Relaxed structures from a DFT study of In on Zn's site at the intrinsic stacking fault on (111) in ZnSe (F-43m)

They can include metastable forms and reference structures, such as a clean host or a free molecule. Learned potentials proposed many of the starting structures, and made any amorphous part.

A guest at one site (InSe96Zn95, charge +1), relaxed in r2SCAN:
192
Lattice="12.0207 -6.9402 0 0 13.8803 0 0 0 26.1967" pbc="T T T"
Se 6.01 -3.47 2.437
Se 10.018 -3.471 2.439
Se 0 0 2.439
Se 4.007 0 2.439
Se 8.013 0 2.437
Se 2.004 3.47 2.439
Se 6.01 3.47 2.439
Se 10.018 3.47 2.437
Se 0 6.939 2.437
Se 4.007 6.939 2.437
Se 8.014 6.94 2.437
Se 2.004 10.411 2.439
Zn 8.013 -4.626 3.245
Zn 2.004 -1.156 3.247
Zn 6.011 -1.157 3.246
Zn 10.017 -1.156 3.245
Zn 0.001 2.313 3.247
Zn 4.006 2.313 3.247
Zn 8.015 2.314 3.245
Zn 2.004 5.784 3.246
Zn 6.011 5.784 3.245
Zn 10.017 5.783 3.246
Zn 0 9.253 3.245
Zn 4.007 9.253 3.245
Se 8.011 -4.625 5.703
Se 2.004 -1.158 5.709
Se 6.011 -1.157 5.706
Se 10.014 -1.155 5.703
Se -0.001 2.314 5.709
Se 4.008 2.314 5.709
Se 8.017 2.315 5.703
Se 2.004 5.784 5.706
Se 6.014 5.785 5.703
Se 10.017 5.783 5.706
Se 0 9.25 5.703
Se 4.007 9.25 5.703
Zn 8.014 -2.313 6.512
Zn 12.017 -2.309 6.503
Zn 2.004 1.157 6.503
Zn 6.016 1.158 6.503
Zn 10.017 1.157 6.511
Zn 4.011 4.631 6.503
Zn 8.014 4.627 6.512
Zn 12.019 4.621 6.503
Zn 2.004 8.097 6.512
Zn 6.011 8.097 6.511
Zn 10.012 8.098 6.503
Zn 4.009 11.561 6.503
Se 8.013 -2.313 8.975
Se 12.01 -2.305 8.968
Se 2.004 1.157 8.984
Se 6.023 1.162 8.968
Se 10.017 1.157 8.972
Se 4.018 4.635 8.968
Se 8.015 4.627 8.975
Se 12.019 4.613 8.968
Se 2.004 8.096 8.975
Se 6.01 8.097 8.972
Se 10.005 8.102 8.968
Se 4.009 11.553 8.968
Zn 4.025 -0.01 9.721
Zn 2.004 3.491 9.721
Zn 12.003 6.93 9.721
Zn 6.017 -3.475 9.79
Zn 10.013 -3.468 9.789
Zn 8.021 -0.003 9.79
Zn 6.015 3.472 9.789
Zn 10.011 3.465 9.79
Zn -0.001 6.948 9.79
Zn 4.008 6.948 9.79
Zn 8.007 6.937 9.79
Zn 2.004 10.406 9.789
Se 4.117 -0.064 12.221
Se 2.003 3.597 12.222
Se 11.911 6.877 12.221
Se 6.025 -3.479 12.257
Se 10.015 -3.469 12.259
Se 8.029 -0.008 12.257
Se 6.013 3.472 12.258
Se 10.003 3.461 12.257
Se 7.999 6.932 12.257
Se -0.001 6.957 12.257
Se 4.008 6.957 12.257
Se 2.003 10.407 12.258
Zn 8.012 -2.312 13.102
Zn 11.963 -2.266 13.116
In 2.004 1.157 13.087
Zn 6.081 1.182 13.116
Zn 10.017 1.157 13.099
Zn 8.016 4.628 13.102
Zn 12.008 4.553 13.116
Zn 4.065 4.675 13.116
Zn 2.003 8.095 13.102
Zn 6.01 8.097 13.099
Zn 9.947 8.123 13.116
Zn 4.02 11.493 13.116
Se 10.008 -5.779 15.558
Se 8.013 -2.313 15.553
Se 12.012 -2.308 15.558
Se 6.019 1.161 15.558
Se 10.017 1.157 15.551
Se 4.016 4.632 15.558
Se 8.015 4.627 15.553
Se 2.003 8.095 15.553
Se 6.01 8.097 15.551
Se 0 11.557 15.558
Se 4.007 11.557 15.558
Se 2.003 1.157 15.68
Zn 10.008 -3.465 16.395
Zn 4.067 -0.035 16.414
Zn 8.025 -0.004 16.388
Zn 12.019 0.012 16.388
Zn 2.003 3.54 16.414
Zn 6.019 3.475 16.395
Zn 10.008 3.463 16.388
Zn 8.003 6.936 16.388
Zn 11.961 6.905 16.414
Zn 4.009 6.952 16.388
Zn 2.004 10.4 16.395
Zn 6.02 10.403 16.388
Se 6.011 -3.471 18.83
Se 10.015 -3.469 18.833
Se 4.011 -0.003 18.844
Se 8.015 0 18.83
Se 2.003 3.475 18.844
Se 6.013 3.471 18.833
Se 10.017 3.469 18.83
Se 0 6.941 18.83
Se 4.007 6.941 18.83
Se 8.013 6.94 18.83
Se 12.016 6.937 18.844
Se 2.003 10.407 18.833
Zn 12.014 -4.623 19.658
Zn 6.02 -1.162 19.662
Zn 10.018 -1.154 19.656
Zn 4.014 2.317 19.658
Zn 8.016 2.312 19.656
Zn 12.018 2.312 19.656
Zn 2.003 5.794 19.662
Zn 6.01 5.786 19.656
Zn 10.008 5.778 19.662
Zn 4.009 9.252 19.656
Zn 8.012 9.252 19.656
Zn 2.004 12.716 19.658
Se 8.014 -4.627 22.1
Se 2.003 -1.157 22.101
Se 6.012 -1.158 22.104
Se 10.018 -1.157 22.1
Se 0 2.313 22.101
Se 4.007 2.313 22.101
Se 8.014 2.313 22.1
Se 2.003 5.785 22.104
Se 6.01 5.784 22.1
Se 10.016 5.782 22.104
Se 0 9.254 22.1
Se 4.007 9.254 22.1
Zn 10.016 -5.783 22.92
Zn 4.007 -2.314 22.92
Zn 8.016 -2.315 22.92
Zn 2.004 1.157 22.919
Zn 6.011 1.157 22.92
Zn 10.017 1.157 22.919
Zn 0 4.628 22.92
Zn 4.007 4.628 22.92
Zn 8.012 4.625 22.92
Zn 2.004 8.099 22.92
Zn 6.01 8.097 22.919
Zn 0 11.566 22.92
Se 10.018 -5.784 25.368
Se 4.007 -2.313 25.368
Se 8.015 -2.314 25.369
Se 2.003 1.157 25.368
Se 6.01 1.157 25.368
Se 10.017 1.157 25.368
Se 0 4.626 25.368
Se 4.007 4.626 25.368
Se 8.013 4.626 25.369
Se 2.003 8.098 25.369
Se 6.01 8.097 25.368
Se 0 11.567 25.368
Zn 6.01 -3.47 26.18
Zn 10.018 -3.471 26.182
Zn 0 0 26.182
Zn 4.007 0 26.182
Zn 8.014 0 26.18
Zn 2.004 3.47 26.182
Zn 6.01 3.47 26.182
Zn 10.017 3.47 26.18
Zn 0 6.94 26.18
Zn 4.007 6.94 26.18
Zn 8.014 6.94 26.18
Zn 2.004 10.411 26.182

A guest at one site (InSe96Zn95, charge +1), relaxed in r2SCAN:
192
Lattice="12.0207 -6.9402 0 0 13.8803 0 0 0 26.1967" pbc="T T T"
Se 6.006 -3.468 2.432
Se 10.016 -3.469 2.433
Se 0 0 2.435
Se 4.009 0.001 2.433
Se 8.014 0 2.436
Se 2.005 3.471 2.433
Se 6.015 3.473 2.432
Se 10.018 3.468 2.433
Se 0 6.935 2.432
Se 4.007 6.94 2.436
Se 8.013 6.941 2.433
Se 2.004 10.408 2.433
Zn 8.009 -4.624 3.23
Zn 2.006 -1.158 3.229
Zn 6.011 -1.156 3.241
Zn 10.017 -1.157 3.241
Zn 0 2.316 3.229
Zn 4.013 2.316 3.23
Zn 8.014 2.313 3.241
Zn 2.005 5.783 3.241
Zn 6.01 5.784 3.241
Zn 10.015 5.782 3.229
Zn 0 9.247 3.23
Zn 4.007 9.253 3.241
Se 7.999 -4.618 5.694
Se 2.011 -1.161 5.699
Se 6.01 -1.156 5.704
Se 10.017 -1.158 5.704
Se 0 2.321 5.699
Se 4.022 2.322 5.694
Se 8.015 2.313 5.704
Se 2.004 5.782 5.704
Se 6.011 5.784 5.704
Se 10.011 5.779 5.699
Se 0 9.236 5.694
Se 4.006 9.253 5.704
Zn 10.006 -5.777 6.442
Zn 2.015 1.163 6.441
Zn 0.001 11.554 6.441
Zn 4.017 -2.319 6.515
Zn 8.014 -2.307 6.514
Zn 6.016 1.154 6.514
Zn 10.012 1.153 6.514
Zn 0.001 4.638 6.515
Zn 4.008 4.633 6.514
Zn 8.004 4.621 6.515
Zn 2.009 8.093 6.514
Zn 6.005 8.094 6.514
Se 9.908 -5.72 8.936
Se 2.113 1.22 8.936
Se 0 11.441 8.935
Se 4.011 -2.316 8.978
Se 8 -2.305 8.975
Se 10.017 1.139 8.975
Se 6.026 1.165 8.975
Se 0 4.63 8.978
Se 4.022 4.636 8.975
Se 8.011 4.625 8.978
Se 2.004 8.08 8.975
Se 5.996 8.105 8.975
Zn 6.013 -3.471 9.82
Zn 10.005 -3.397 9.831
In 0 0 9.806
Zn 4.077 -0.026 9.831
Zn 8.014 0 9.815
Zn 9.961 3.422 9.831
Zn 2.017 3.543 9.831
Zn 6.009 3.469 9.82
Zn 0.001 6.942 9.82
Zn 4.007 6.94 9.815
Zn 7.944 6.915 9.831
Zn 2.06 10.363 9.831
Se 6.012 -3.471 12.271
Se 10.018 -3.461 12.275
Se 4.015 -0.005 12.274
Se 8.014 0 12.268
Se 2.004 3.479 12.275
Se 6.01 3.469 12.271
Se 10.009 3.465 12.275
Se 0 6.941 12.271
Se 4.007 6.94 12.268
Se 8.006 6.935 12.275
Se 2.012 10.405 12.274
Se 0.001 0 12.397
Zn 9.958 -5.749 13.137
Zn 4.016 -2.318 13.118
Zn 8.006 -2.306 13.11
Zn 10.015 1.146 13.11
Zn 2.064 1.192 13.138
Zn 6.021 1.16 13.11
Zn 0 4.637 13.118
Zn 4.016 4.634 13.11
Zn 8.005 4.622 13.118
Zn 2.006 8.086 13.11
Zn 6 8.1 13.11
Zn 0.001 11.497 13.137
Se 10.012 -5.78 15.572
Se 4.007 -2.314 15.562
Se 8.013 -2.313 15.557
Se 2.01 1.16 15.572
Se 6.012 1.157 15.557
Se 10.017 1.155 15.557
Se 0 4.627 15.562
Se 4.009 4.628 15.557
Se 8.014 4.626 15.562
Se 2.004 8.095 15.557
Se 6.009 8.097 15.557
Se 0 11.56 15.572
Zn 6.012 -3.471 16.385
Zn 10.015 -3.461 16.39
Zn 0 0 16.386
Zn 4.017 -0.003 16.39
Zn 8.014 0 16.384
Zn 2.006 3.479 16.391
Zn 6.009 3.469 16.385
Zn 10.011 3.463 16.39
Zn 0 6.942 16.385
Zn 4.007 6.94 16.384
Zn 8.005 6.938 16.39
Zn 2.01 10.403 16.391
Se 6.011 -3.47 18.829
Se 10.017 -3.469 18.832
Se 0 0 18.828
Se 4.009 0 18.832
Se 8.014 0 18.828
Se 2.004 3.471 18.832
Se 6.011 3.47 18.829
Se 10.017 3.469 18.832
Se 0 6.94 18.829
Se 4.007 6.94 18.828
Se 8.013 6.94 18.832
Se 2.005 10.409 18.832
Zn 8.013 -4.626 19.649
Zn 2.005 -1.157 19.647
Zn 6.013 -1.158 19.649
Zn 10.017 -1.155 19.649
Zn 0 2.314 19.647
Zn 4.008 2.314 19.649
Zn 8.013 2.312 19.649
Zn 2.004 5.785 19.649
Zn 6.009 5.783 19.649
Zn 10.017 5.783 19.647
Zn 0 9.252 19.649
Zn 4.009 9.252 19.649
Se 8.014 -4.627 22.098
Se 2.003 -1.157 22.096
Se 6.011 -1.157 22.097
Se 10.017 -1.156 22.097
Se 0 2.313 22.096
Se 4.007 2.313 22.098
Se 8.014 2.313 22.097
Se 2.004 5.784 22.097
Se 6.01 5.783 22.097
Se 10.018 5.784 22.096
Se 0 9.253 22.098
Se 4.007 9.253 22.097
Zn 10.018 -5.784 22.91
Zn 4.007 -2.313 22.908
Zn 8.014 -2.313 22.91
Zn 2.004 1.157 22.91
Zn 6.011 1.156 22.91
Zn 10.017 1.157 22.91
Zn 0 4.626 22.908
Zn 4.007 4.627 22.91
Zn 8.014 4.627 22.908
Zn 2.004 8.097 22.91
Zn 6.011 8.096 22.91
Zn 0 11.567 22.91
Se 10.018 -5.784 25.364
Se 4.006 -2.313 25.362
Se 8.014 -2.313 25.364
Se 2.004 1.157 25.364
Se 6.011 1.157 25.364
Se 10.017 1.156 25.364
Se 0 4.625 25.362
Se 4.008 4.627 25.364
Se 8.015 4.627 25.362
Se 2.004 8.096 25.364
Se 6.01 8.097 25.364
Se 0 11.567 25.364
Zn 6.009 -3.469 26.17
Zn 10.017 -3.47 26.17
Zn 0 0 26.171
Zn 4.008 0 26.17
Zn 8.014 0 26.174
Zn 2.004 3.47 26.17
Zn 6.012 3.471 26.17
Zn 10.017 3.47 26.17
Zn 0 6.938 26.17
Zn 4.007 6.94 26.174
Zn 8.014 6.94 26.17
Zn 2.004 10.41 26.17

A guest at one site (InSe96Zn95, charge +1), relaxed in r2SCAN:
192
Lattice="12.0207 -6.9402 0 0 13.8803 0 0 0 26.1967" pbc="T T T"
Se 6.012 -3.471 2.444
Se 10.018 -3.47 2.444
Se 0 0 2.444
Se 4.007 0 2.444
Se 8.014 0 2.441
Se 2.004 3.47 2.444
Se 6.009 3.469 2.444
Se 10.018 3.47 2.444
Se 0 6.941 2.444
Se 4.007 6.94 2.441
Se 8.015 6.94 2.444
Se 2.004 10.41 2.444
Zn 8.015 -4.627 3.258
Zn 2.004 -1.157 3.257
Zn 6.011 -1.157 3.255
Zn 10.018 -1.156 3.255
Zn 0 2.313 3.257
Zn 4.006 2.313 3.258
Zn 8.014 2.313 3.255
Zn 2.004 5.784 3.255
Zn 6.01 5.783 3.255
Zn 10.018 5.783 3.257
Zn 0 9.254 3.258
Zn 4.008 9.253 3.255
Se 8.015 -4.627 5.712
Se 2.004 -1.157 5.712
Se 6.011 -1.156 5.708
Se 10.017 -1.157 5.708
Se 0 2.313 5.712
Se 4.007 2.313 5.712
Se 8.014 2.313 5.708
Se 2.004 5.783 5.708
Se 6.011 5.784 5.708
Se 10.018 5.783 5.712
Se 0 9.254 5.712
Se 4.007 9.253 5.708
Zn 10.018 -5.784 6.52
Zn 4.009 -2.314 6.515
Zn 8.014 -2.313 6.517
Zn 2.004 1.156 6.52
Zn 6.011 1.157 6.517
Zn 10.018 1.156 6.517
Zn 0 4.628 6.515
Zn 4.008 4.627 6.517
Zn 8.013 4.626 6.515
Zn 2.004 8.096 6.517
Zn 6.01 8.097 6.517
Zn 0.001 11.567 6.52
Se 10.017 -5.783 8.982
Se 4.01 -2.315 8.974
Se 8.012 -2.312 8.975
Se 2.005 1.157 8.982
Se 6.013 1.158 8.975
Se 10.018 1.154 8.975
Se 0.001 4.629 8.974
Se 4.009 4.628 8.975
Se 8.012 4.625 8.974
Se 2.004 8.094 8.975
Se 6.009 8.098 8.975
Se 0 11.565 8.982
Zn 6.012 -3.471 9.789
Zn 10.017 -3.464 9.78
Zn 0.001 0 9.78
Zn 4.013 -0.003 9.78
Zn 8.014 0 9.788
Zn 2.005 3.476 9.78
Zn 6.01 3.469 9.789
Zn 10.013 3.466 9.78
Zn 0 6.941 9.789
Zn 4.008 6.94 9.788
Zn 8.009 6.938 9.78
Zn 2.009 10.406 9.78
Se 6.012 -3.471 12.257
Se 10.017 -3.456 12.25
Se 0 0 12.268
Se 4.02 -0.006 12.25
Se 8.014 0 12.255
Se 2.005 3.484 12.251
Se 6.009 3.469 12.257
Se 10.006 3.462 12.25
Se 0 6.942 12.257
Se 4.007 6.94 12.255
Se 8.002 6.934 12.25
Se 2.016 10.402 12.25
Zn 10 -5.773 13.006
Zn 2.022 1.167 13.005
Zn 0 11.546 13.005
Zn 4.012 -2.316 13.073
Zn 8.008 -2.309 13.075
Zn 10.016 1.149 13.075
Zn 6.018 1.159 13.075
Zn 0 4.632 13.072
Zn 4.013 4.632 13.074
Zn 8.009 4.624 13.072
Zn 2.005 8.089 13.075
Zn 6.004 8.099 13.075
Se 9.907 -5.72 15.505
Se 4.012 -2.316 15.541
Se 8.001 -2.304 15.541
Se 10.016 1.141 15.541
Se 2.114 1.22 15.505
Se 6.025 1.163 15.541
Se 0 4.632 15.541
Se 4.02 4.636 15.541
Se 8.009 4.624 15.541
Se 2.006 8.081 15.541
Se 5.996 8.103 15.541
Se 0 11.439 15.505
Zn 6.015 -3.472 16.38
Zn 10.008 -3.395 16.394
In 0.001 0 16.366
Zn 4.078 -0.029 16.394
Zn 8.014 0 16.378
Zn 9.958 3.424 16.394
Zn 2.014 3.545 16.394
Zn 6.007 3.468 16.38
Zn 0.001 6.945 16.38
Zn 4.007 6.94 16.378
Zn 7.944 6.911 16.394
Zn 2.064 10.364 16.394
Se 6.009 -3.469 18.826
Se 10.011 -3.464 18.831
Se 4.016 0.002 18.831
Se 8.014 0 18.825
Se 2.01 3.476 18.831
Se 6.012 3.471 18.826
Se 10.016 3.461 18.831
Se 0 6.938 18.826
Se 4.007 6.94 18.825
Se 8.006 6.943 18.831
Se 2.006 10.402 18.831
Se 0 0 18.955
Zn 8.005 -4.621 19.661
Zn 2.064 -1.191 19.689
Zn 6.022 -1.161 19.661
Zn 10.016 -1.145 19.661
Zn 4.017 2.319 19.661
Zn 8.005 2.306 19.661
Zn 0 2.383 19.689
Zn 9.956 5.748 19.69
Zn 2.006 5.795 19.661
Zn 6 5.779 19.661
Zn 0 9.242 19.661
Zn 4.016 9.246 19.661
Se 8.012 -4.626 22.102
Se 2.008 -1.16 22.119
Se 6.012 -1.157 22.103
Se 10.017 -1.156 22.103
Se 0 2.318 22.119
Se 4.009 2.314 22.102
Se 8.013 2.312 22.103
Se 2.004 5.784 22.103
Se 6.01 5.783 22.103
Se 10.013 5.781 22.119
Se 0 9.251 22.102
Se 4.008 9.253 22.103
Zn 10.01 -5.779 22.931
Zn 4.017 -2.319 22.935
Zn 8.015 -2.312 22.927
Zn 2.011 1.161 22.931
Zn 6.012 1.155 22.927
Zn 10.016 1.156 22.927
Zn 0 4.638 22.935
Zn 4.007 4.628 22.927
Zn 8.004 4.621 22.935
Zn 2.005 8.097 22.927
Zn 6.01 8.095 22.927
Zn 0.001 11.558 22.931
Se 10.017 -5.783 25.374
Se 4.009 -2.315 25.377
Se 8.015 -2.314 25.372
Se 2.004 1.157 25.374
Se 6.01 1.156 25.372
Se 10.018 1.157 25.372
Se 0 4.629 25.377
Se 4.007 4.626 25.372
Se 8.012 4.625 25.377
Se 2.004 8.097 25.372
Se 6.011 8.096 25.372
Se 0 11.566 25.374
Zn 6.013 -3.472 26.192
Zn 10.017 -3.469 26.192
Zn 0 0 26.191
Zn 4.008 0 26.192
Zn 8.014 0 26.189
Zn 2.004 3.471 26.192
Zn 6.008 3.468 26.192
Zn 10.017 3.469 26.192
Zn 0 6.943 26.192
Zn 4.007 6.94 26.189
Zn 8.013 6.94 26.192
Zn 2.004 10.409 26.192

A guest at one site (InSe96Zn95, charge +1), relaxed in r2SCAN:
192
Lattice="12.0207 -6.9402 0 0 13.8803 0 0 0 26.1967" pbc="T T T"
Zn 10.008 -3.465 0.008
Zn 4.069 -0.035 0.037
Zn 8.025 -0.004 0.007
Zn 12.019 0.011 0.007
Zn 2.004 3.541 0.037
Zn 6.021 3.475 0.008
Zn 10.009 3.463 0.007
Zn 8.004 6.936 0.007
Zn 11.96 6.904 0.037
Zn 4.009 6.951 0.007
Zn 2.004 10.399 0.008
Zn 6.02 10.403 0.007
Se 6.012 -3.471 2.449
Se 10.016 -3.469 2.448
Se 8.015 0 2.449
Se 6.013 3.471 2.448
Se 10.017 3.469 2.449
Se 0 6.941 2.449
Se 4.008 6.941 2.449
Se 8.013 6.94 2.449
Se 2.004 10.408 2.448
Se 4.012 -0.003 2.467
Se 2.004 3.475 2.467
Se 12.017 6.937 2.467
Zn 12.014 -4.623 3.278
Zn 6.021 -1.163 3.282
Zn 10.018 -1.155 3.273
Zn 4.015 2.317 3.278
Zn 8.015 2.312 3.274
Zn 2.004 5.795 3.282
Zn 6.01 5.785 3.273
Zn 10.008 5.778 3.282
Zn -0.001 9.253 3.273
Zn 4.009 9.253 3.274
Zn 8.013 9.252 3.273
Zn 2.004 12.715 3.278
Se 8.015 -4.627 5.718
Se 2.004 -1.157 5.721
Se 6.013 -1.158 5.724
Se 10.018 -1.157 5.718
Se 0 2.314 5.721
Se 4.008 2.314 5.721
Se 8.014 2.313 5.718
Se 2.004 5.786 5.724
Se 6.011 5.783 5.718
Se 10.016 5.782 5.724
Se 0 9.254 5.718
Se 4.007 9.254 5.718
Zn 10.016 -5.784 6.538
Zn 4.008 -2.315 6.538
Zn 8.017 -2.315 6.539
Zn 2.004 1.157 6.538
Zn 6.012 1.157 6.538
Zn 10.018 1.157 6.536
Zn 0 4.628 6.538
Zn 4.008 4.628 6.538
Zn 8.012 4.625 6.539
Zn 2.004 8.1 6.539
Zn 6.011 8.097 6.536
Zn 0 11.566 6.538
Se 10.018 -5.783 8.987
Se 4.007 -2.313 8.987
Se 8.015 -2.314 8.987
Se 2.004 1.157 8.986
Se 6.011 1.157 8.987
Se 10.018 1.157 8.984
Se 0 4.627 8.987
Se 4.007 4.627 8.987
Se 8.014 4.626 8.987
Se 2.004 8.098 8.987
Se 6.011 8.097 8.984
Se 0.001 11.567 8.987
Zn 6.011 -3.471 9.804
Zn 10.018 -3.47 9.805
Zn 0 0 9.804
Zn 4.008 0 9.805
Zn 8.015 0 9.804
Zn 2.004 3.47 9.804
Zn 6.011 3.47 9.805
Zn 10.018 3.47 9.804
Zn 0 6.941 9.804
Zn 4.008 6.941 9.804
Zn 8.014 6.94 9.804
Zn 2.004 10.411 9.805
Se 6.01 -3.471 12.263
Se 10.017 -3.47 12.264
Se 0 0 12.264
Se 4.007 0 12.264
Se 8.015 0.001 12.263
Se 2.004 3.47 12.264
Se 6.011 3.47 12.264
Se 10.018 3.469 12.263
Se 0 6.94 12.263
Se 4.008 6.94 12.263
Se 8.014 6.941 12.263
Se 2.004 10.41 12.264
Zn 10.017 -5.784 13.078
Zn 4.008 -2.314 13.078
Zn 8.013 -2.313 13.077
Zn 2.004 1.157 13.078
Zn 6.011 1.157 13.078
Zn 10.018 1.157 13.08
Zn 0 4.627 13.078
Zn 4.008 4.627 13.078
Zn 8.015 4.627 13.077
Zn 2.004 8.095 13.077
Zn 6.011 8.097 13.08
Zn 0 11.566 13.078
Se 10.016 -5.782 15.542
Se 8.01 -2.311 15.54
Se 12.019 -2.312 15.542
Se 2.004 1.157 15.544
Se 6.012 1.158 15.542
Se 10.018 1.157 15.544
Se 4.009 4.628 15.542
Se 8.018 4.629 15.54
Se 2.004 8.092 15.54
Se 6.011 8.097 15.544
Se 0 11.565 15.542
Se 4.007 11.565 15.542
Zn 10.012 -3.467 16.34
Zn 4.01 -0.001 16.34
Zn 2.004 3.473 16.34
Zn 6.016 3.473 16.341
Zn 12.019 6.939 16.34
Zn 2.004 10.404 16.341
Zn 6.011 -3.471 16.351
Zn 8.015 0.001 16.351
Zn 10.018 3.469 16.351
Zn 0 6.941 16.351
Zn 4.008 6.941 16.351
Zn 8.013 6.941 16.351
Se 6.01 -3.47 18.813
Se 10.003 -3.462 18.804
Se 4.014 -0.004 18.809
Se 8.014 0.001 18.813
Se 2.004 3.478 18.809
Se 6.025 3.478 18.804
Se 10.018 3.47 18.813
Se 0 6.94 18.813
Se 4.008 6.94 18.813
Se 8.014 6.941 18.813
Se 12.014 6.936 18.809
Se 2.004 10.394 18.804
Zn 12.009 -4.62 19.551
Zn 6.021 -1.162 19.623
Zn 10.018 -1.15 19.624
Zn 4.019 2.32 19.552
Zn 8.02 2.31 19.624
Zn 12.016 2.31 19.624
Zn 2.004 5.795 19.623
Zn 6.011 5.79 19.624
Zn 10.007 5.777 19.623
Zn 4.013 9.251 19.624
Zn 8.009 9.25 19.624
Zn 2.004 12.711 19.552
Se 11.912 -4.564 22.046
Se 4.116 2.376 22.046
Se 2.004 12.598 22.046
Se 8 -4.62 22.085
Se 6.016 -1.16 22.086
Se 10.005 -1.148 22.085
Se 8.029 2.32 22.085
Se 2.004 5.789 22.086
Se 6.024 5.792 22.085
Se 10.013 5.781 22.086
Se -0.001 9.238 22.085
Se 4.009 9.238 22.085
Zn 8.018 -2.316 22.923
Zn 12.011 -2.24 22.935
Zn 6.08 1.129 22.935
In 2.004 1.157 22.915
Zn 10.018 1.157 22.921
Zn 8.011 4.625 22.923
Zn 11.962 4.581 22.936
Zn 4.018 4.701 22.936
Zn 2.004 8.101 22.923
Zn 6.011 8.097 22.921
Zn 9.948 8.069 22.935
Zn 4.066 11.521 22.936
Se 10.01 -5.781 25.374
Se 8.013 -2.312 25.369
Se 12.015 -2.308 25.374
Se 6.019 1.16 25.374
Se 10.018 1.157 25.368
Se 4.014 4.632 25.374
Se 8.016 4.628 25.37
Se 2.004 8.095 25.37
Se 6.011 8.097 25.368
Se -0.001 11.558 25.374
Se 4.009 11.558 25.374
Se 2.004 1.157 25.503
